Relaxed structures: SrGa6

In SrGa6, every Sr atom was replaced by Ca, Ba or La. Each began in the structure of SrGa6, and the atoms and the lattice relaxed within its symmetry.

SrGa6 (P4/mmm), relaxed in optPBE-vdW (VASP):
{"group": "P4/mmm", "cell": {"a": 4.424, "c": 7.917}, "sites": [["Ga", "2h", 0.5, 0.5, 0.1627], ["Ga", "4i", 0, 0.5, 0.342], ["Sr", "1a", 0, 0, 0]]}

SrGa6 (P4/mmm), relaxed in HSEsol (our DFT code):
{"group": "P4/mmm", "cell": {"a": 4.294, "c": 7.735}, "sites": [["Ga", "2h", 0.5, 0.5, 0.1623], ["Ga", "4i", 0, 0.5, 0.3424], ["Sr", "1a", 0, 0, 0]]}

CaGa6 (P4/mmm), unstable to distortion according to a learned potential, relaxed in PBEsol (our DFT code):
{"group": "P4/mmm", "cell": {"a": 4.209, "c": 7.705}, "sites": [["Ca", "1a", 0, 0, 0], ["Ga", "2h", 0.5, 0.5, 0.1578], ["Ga", "4i", 0, 0.5, 0.3412]]}

CaGa6 (P4/mmm), unstable to distortion according to a learned potential, relaxed in optPBE-vdW (VASP):
{"group": "P4/mmm", "cell": {"a": 4.336, "c": 7.83}, "sites": [["Ca", "1a", 0, 0, 0], ["Ga", "2h", 0.5, 0.5, 0.1587], ["Ga", "4i", 0, 0.5, 0.3403]]}

CaGa6 (P4/mmm), unstable to distortion according to a learned potential, relaxed in r2SCAN+SOC (our DFT code):
{"group": "P4/mmm", "cell": {"a": 4.25, "c": 7.684}, "sites": [["Ca", "1a", 0, 0, 0], ["Ga", "2h", 0.5, 0.5, 0.1593], ["Ga", "4i", 0, 0.5, 0.3408]]}

CaGa6 (P4/mmm), unstable to distortion according to a learned potential, relaxed in HSEsol (our DFT code):
{"group": "P4/mmm", "cell": {"a": 4.228, "c": 7.646}, "sites": [["Ca", "1a", 0, 0, 0], ["Ga", "2h", 0.5, 0.5, 0.1591], ["Ga", "4i", 0, 0.5, 0.3408]]}

CaGa6 (P4/mmm), unstable to distortion according to a learned potential, relaxed in HSE06 (our DFT code):
{"group": "P4/mmm", "cell": {"a": 4.289, "c": 7.73}, "sites": [["Ca", "1a", 0, 0, 0], ["Ga", "2h", 0.5, 0.5, 0.1595], ["Ga", "4i", 0, 0.5, 0.3407]]}

BaGa6 (P4/mmm), relaxed in PBEsol (our DFT code):
{"group": "P4/mmm", "cell": {"a": 4.368, "c": 7.898}, "sites": [["Ba", "1a", 0, 0, 0], ["Ga", "2h", 0.5, 0.5, 0.1662], ["Ga", "4i", 0, 0.5, 0.3449]]}

BaGa6 (P4/mmm), relaxed in optPBE-vdW (VASP):
{"group": "P4/mmm", "cell": {"a": 4.524, "c": 8.032}, "sites": [["Ba", "1a", 0, 0, 0], ["Ga", "2h", 0.5, 0.5, 0.1685], ["Ga", "4i", 0, 0.5, 0.3445]]}

BaGa6 (P4/mmm), relaxed in r2SCAN+SOC (our DFT code):
{"group": "P4/mmm", "cell": {"a": 4.436, "c": 7.902}, "sites": [["Ba", "1a", 0, 0, 0], ["Ga", "2h", 0.5, 0.5, 0.1704], ["Ga", "4i", 0, 0.5, 0.3454]]}

BaGa6 (P4/mmm), relaxed in HSEsol (our DFT code):
{"group": "P4/mmm", "cell": {"a": 4.37, "c": 7.876}, "sites": [["Ba", "1a", 0, 0, 0], ["Ga", "2h", 0.5, 0.5, 0.1672], ["Ga", "4i", 0, 0.5, 0.3448]]}

BaGa6 (P4/mmm), relaxed in HSE06 (our DFT code):
{"group": "P4/mmm", "cell": {"a": 4.436, "c": 7.977}, "sites": [["Ba", "1a", 0, 0, 0], ["Ga", "2h", 0.5, 0.5, 0.168], ["Ga", "4i", 0, 0.5, 0.3449]]}

LaGa6 (P4/mmm), unstable to distortion according to a learned potential, relaxed in PBEsol (our DFT code):
{"group": "P4/mmm", "cell": {"a": 4.245, "c": 7.691}, "sites": [["Ga", "2h", 0.5, 0.5, 0.1585], ["Ga", "4i", 0, 0.5, 0.3413], ["La", "1a", 0, 0, 0]]}

LaGa6 (P4/mmm), unstable to distortion according to a learned potential, relaxed in optPBE-vdW (VASP):
{"group": "P4/mmm", "cell": {"a": 4.366, "c": 7.808}, "sites": [["Ga", "2h", 0.5, 0.5, 0.1592], ["Ga", "4i", 0, 0.5, 0.3406], ["La", "1a", 0, 0, 0]]}

LaGa6 (P4/mmm), unstable to distortion according to a learned potential, relaxed in r2SCAN+SOC (our DFT code):
{"group": "P4/mmm", "cell": {"a": 4.299, "c": 7.693}, "sites": [["Ga", "2h", 0.5, 0.5, 0.1603], ["Ga", "4i", 0, 0.5, 0.3411], ["La", "1a", 0, 0, 0]]}

LaGa6 (P4/mmm), unstable to distortion according to a learned potential, relaxed in HSEsol (our DFT code):
{"group": "P4/mmm", "cell": {"a": 4.249, "c": 7.668}, "sites": [["Ga", "2h", 0.5, 0.5, 0.1592], ["Ga", "4i", 0, 0.5, 0.3415], ["La", "1a", 0, 0, 0]]}

LaGa6 (P4/mmm), unstable to distortion according to a learned potential, relaxed in HSE06 (our DFT code):
{"group": "P4/mmm", "cell": {"a": 4.302, "c": 7.742}, "sites": [["Ga", "2h", 0.5, 0.5, 0.1594], ["Ga", "4i", 0, 0.5, 0.3414], ["La", "1a", 0, 0, 0]]}

CaGa6 (P4/mmm), held on the lattice of SrGa6, relaxed in r2SCAN (our DFT code):
{"group": "P4/mmm", "cell": {"a": 4.334, "c": 7.771}, "sites": [["Ca", "1a", 0, 0, 0], ["Ga", "2h", 0.5, 0.5, 0.1607], ["Ga", "4i", 0, 0.5, 0.3406]]}

CaGa6 (P4/mmm), held on the lattice of SrGa6, relaxed in PBEsol (our DFT code):
{"group": "P4/mmm", "cell": {"a": 4.281, "c": 7.782}, "sites": [["Ca", "1a", 0, 0, 0], ["Ga", "2h", 0.5, 0.5, 0.1588], ["Ga", "4i", 0, 0.5, 0.341]]}

CaGa6 (P4/mmm), held on the lattice of SrGa6, relaxed in optPBE-vdW (VASP):
{"group": "P4/mmm", "cell": {"a": 4.424, "c": 7.917}, "sites": [["Ca", "1a", 0, 0, 0], ["Ga", "2h", 0.5, 0.5, 0.1598], ["Ga", "4i", 0, 0.5, 0.3399]]}

CaGa6 (P4/mmm), held on the lattice of SrGa6, relaxed in r2SCAN+SOC (our DFT code):
{"group": "P4/mmm", "cell": {"a": 4.333, "c": 7.77}, "sites": [["Ca", "1a", 0, 0, 0], ["Ga", "2h", 0.5, 0.5, 0.1607], ["Ga", "4i", 0, 0.5, 0.3406]]}

CaGa6 (P4/mmm), held on the lattice of SrGa6, relaxed in HSEsol (our DFT code):
{"group": "P4/mmm", "cell": {"a": 4.293, "c": 7.737}, "sites": [["Ca", "1a", 0, 0, 0], ["Ga", "2h", 0.5, 0.5, 0.16], ["Ga", "4i", 0, 0.5, 0.3407]]}

CaGa6 (P4/mmm), held on the lattice of SrGa6, relaxed in HSE06 (our DFT code):
{"group": "P4/mmm", "cell": {"a": 4.354, "c": 7.821}, "sites": [["Ca", "1a", 0, 0, 0], ["Ga", "2h", 0.5, 0.5, 0.1604], ["Ga", "4i", 0, 0.5, 0.3406]]}
